Relaxed point defects in InHf4N3 (P63/mmc)

Each is one defect in a periodic cell, named by the atoms that it adds and removes. Nearby atoms may have rearranged, and its site needn't be the most stable one. Unless it was free, the lattice is the bulk crystal's, which may come from another functional.

One In vacancy (Hf56In13N42), relaxed in r2SCAN:
111
Lattice="-8.0169 -2.7771 0 6.4135 -5.5543 0 0 0 25.3916" pbc="T T T"
N -3.207 -5.554 0.008
N 0 -5.554 0.008
N 3.207 -5.555 0.007
N -4.81 -2.776 0.007
N -1.605 -2.777 0.007
N 1.603 -2.777 0.003
N 0 0 0.008
Hf -1.603 -6.48 1.372
Hf 1.605 -6.478 1.371
Hf -6.41 -3.708 1.371
Hf -3.21 -3.703 1.371
Hf 0.003 -3.697 1.371
Hf 3.2 -3.703 1.371
Hf -1.602 -0.928 1.371
N 0.011 -7.41 2.592
N -4.794 -4.635 2.624
N -1.606 -4.617 2.592
N 1.59 -4.639 2.624
N 4.801 -4.636 2.592
N -3.207 -1.851 2.609
N -0.002 -1.835 2.624
Hf -1.602 -8.312 3.885
Hf -3.191 -5.565 3.885
Hf -0.018 -5.563 3.885
Hf 3.218 -5.55 3.896
Hf -4.819 -2.769 3.896
Hf -1.606 -2.789 3.896
Hf 1.603 -2.777 3.895
In 1.526 -6.473 6.348
In -3.174 -3.773 6.348
In -0.038 -3.802 6.348
In 3.312 -3.686 6.348
In -6.481 -3.62 6.348
In -1.559 -0.862 6.348
Hf -1.602 -8.312 8.811
Hf -3.191 -5.565 8.811
Hf -0.018 -5.563 8.811
Hf 3.218 -5.55 8.8
Hf -4.819 -2.769 8.8
Hf -1.606 -2.789 8.8
Hf 1.603 -2.777 8.801
N 0.011 -7.41 10.104
N -4.794 -4.635 10.072
N -1.606 -4.617 10.104
N 1.59 -4.639 10.072
N 4.801 -4.636 10.104
N -3.207 -1.851 10.087
N -0.002 -1.835 10.072
Hf -1.603 -6.48 11.324
Hf 1.605 -6.478 11.324
Hf -6.41 -3.708 11.325
Hf -3.21 -3.703 11.324
Hf 0.003 -3.697 11.325
Hf 3.2 -3.703 11.325
Hf -1.602 -0.928 11.324
N -3.207 -5.554 12.688
N 0 -5.554 12.688
N 3.207 -5.555 12.689
N -4.81 -2.776 12.689
N -1.605 -2.777 12.689
N 1.603 -2.777 12.693
N 0 0 12.688
Hf 0.001 -7.406 14.036
Hf -4.811 -4.63 14.035
Hf -1.603 -4.627 14.036
Hf 1.603 -4.628 14.035
Hf 4.809 -4.629 14.036
Hf -3.207 -1.851 14.037
Hf 0.001 -1.851 14.035
N -1.603 -6.48 15.269
N 1.604 -6.479 15.271
N -6.414 -3.703 15.271
N -3.207 -3.703 15.271
N 0 -3.703 15.271
N 3.207 -3.703 15.271
N -1.603 -0.926 15.271
Hf -3.206 -5.555 16.573
Hf -0.001 -5.555 16.573
Hf 3.206 -5.554 16.572
Hf 6.414 -5.553 16.573
Hf -4.81 -2.778 16.572
Hf -1.603 -2.777 16.572
Hf 1.603 -2.777 16.571
In 0 -7.405 19.044
In -4.81 -4.63 19.044
In -1.604 -4.629 19.044
In 1.602 -4.628 19.044
In 4.811 -4.629 19.044
In -3.207 -1.851 19.044
In 0.001 -1.85 19.044
Hf -3.206 -5.555 21.515
Hf -0.001 -5.555 21.515
Hf 3.206 -5.554 21.515
Hf 6.414 -5.553 21.515
Hf -4.81 -2.778 21.515
Hf -1.603 -2.777 21.515
Hf 1.603 -2.777 21.516
N -1.603 -6.48 22.818
N 1.604 -6.479 22.816
N -6.414 -3.703 22.816
N -3.207 -3.703 22.816
N 0 -3.703 22.816
N 3.207 -3.703 22.816
N -1.603 -0.926 22.816
Hf 0.001 -7.406 24.051
Hf -4.811 -4.63 24.052
Hf -1.603 -4.627 24.051
Hf 1.603 -4.628 24.052
Hf 4.809 -4.629 24.051
Hf -3.207 -1.851 24.051
Hf 0.001 -1.851 24.052

One N vacancy (Hf56In14N41), relaxed in r2SCAN:
111
Lattice="-8.0169 -2.7771 0 6.4135 -5.5543 0 0 0 25.3916" pbc="T T T"
N 3.182 -5.56 0.003
N 0.007 -5.53 0.003
N 1.621 -2.796 0.003
Hf -1.6 -6.462 1.343
Hf 1.595 -6.484 1.344
Hf -6.4 -3.715 1.343
Hf -3.207 -3.703 1.332
Hf 0.001 -3.693 1.344
Hf 3.214 -3.708 1.344
Hf -1.621 -0.932 1.343
N 0.011 -7.401 2.598
N -4.813 -4.627 2.588
N -1.603 -4.632 2.588
N 1.603 -4.629 2.583
N 4.801 -4.621 2.598
N -0.002 -1.863 2.598
N -3.204 -1.85 2.588
Hf -3.199 -5.56 3.883
Hf -0.006 -5.559 3.883
Hf 3.214 -5.557 3.883
Hf -4.819 -2.781 3.883
Hf -1.602 -2.767 3.883
Hf 1.602 -2.77 3.883
Hf 0 0 3.867
In -1.605 -6.481 6.346
In 1.603 -6.481 6.344
In -6.413 -3.701 6.346
In -3.207 -3.703 6.347
In -0.001 -3.702 6.344
In 3.208 -3.702 6.344
In -1.602 -0.927 6.346
Hf -3.207 -5.555 8.812
Hf 0.001 -5.554 8.811
Hf 3.207 -5.554 8.811
Hf -4.81 -2.777 8.812
Hf -1.603 -2.777 8.812
Hf 1.603 -2.778 8.811
Hf 0 0 8.811
N 0 -7.405 10.108
N -4.811 -4.629 10.107
N -1.603 -4.629 10.107
N 1.603 -4.629 10.108
N 4.81 -4.629 10.108
N -3.207 -1.851 10.107
N 0.001 -1.851 10.108
Hf -1.604 -6.48 11.341
Hf 1.603 -6.48 11.341
Hf -6.413 -3.702 11.341
Hf -3.207 -3.703 11.34
Hf 0 -3.703 11.341
Hf 3.207 -3.703 11.341
Hf -1.603 -0.926 11.341
N -3.207 -5.554 12.696
N 0 -5.554 12.696
N 3.206 -5.554 12.696
N -4.81 -2.777 12.696
N -1.604 -2.777 12.696
N 1.603 -2.777 12.696
N 0 0 12.696
Hf 0 -7.405 14.051
Hf -4.81 -4.629 14.051
Hf -1.603 -4.628 14.051
Hf 1.603 -4.629 14.052
Hf 4.81 -4.629 14.051
Hf -3.207 -1.851 14.051
Hf 0.001 -1.851 14.051
N -1.604 -6.48 15.284
N 1.603 -6.481 15.285
N -6.413 -3.702 15.284
N -3.207 -3.703 15.284
N -0.001 -3.703 15.285
N 3.207 -3.702 15.285
N -1.603 -0.926 15.284
Hf -3.206 -5.554 16.58
Hf 0 -5.554 16.58
Hf 3.207 -5.555 16.58
Hf -4.81 -2.778 16.58
Hf -1.604 -2.777 16.58
Hf 1.604 -2.777 16.58
Hf 0 0 16.581
In -0.002 -7.404 19.046
In -4.811 -4.629 19.047
In -1.602 -4.629 19.047
In 1.603 -4.629 19.044
In 4.81 -4.631 19.046
In -3.207 -1.85 19.047
In 0.002 -1.851 19.046
Hf -3.205 -5.562 21.509
Hf -0.001 -5.564 21.509
Hf 3.216 -5.55 21.509
Hf -4.817 -2.775 21.509
Hf -1.598 -2.772 21.509
Hf 1.596 -2.771 21.509
Hf 0 0 21.525
N -1.602 -6.469 22.793
N 1.601 -6.482 22.804
N -6.404 -3.71 22.793
N -3.207 -3.703 22.809
N 0 -3.7 22.804
N 3.209 -3.704 22.804
N -1.614 -0.93 22.793
Hf 0.017 -7.399 24.049
Hf -4.818 -4.623 24.047
Hf -1.604 -4.638 24.047
Hf 4.796 -4.617 24.049
Hf -0.003 -1.869 24.049
Hf -3.198 -1.848 24.047
Hf 1.603 -4.629 24.06
N -3.224 -5.535 25.389
N -4.785 -2.771 25.389
N -1.611 -2.802 25.389
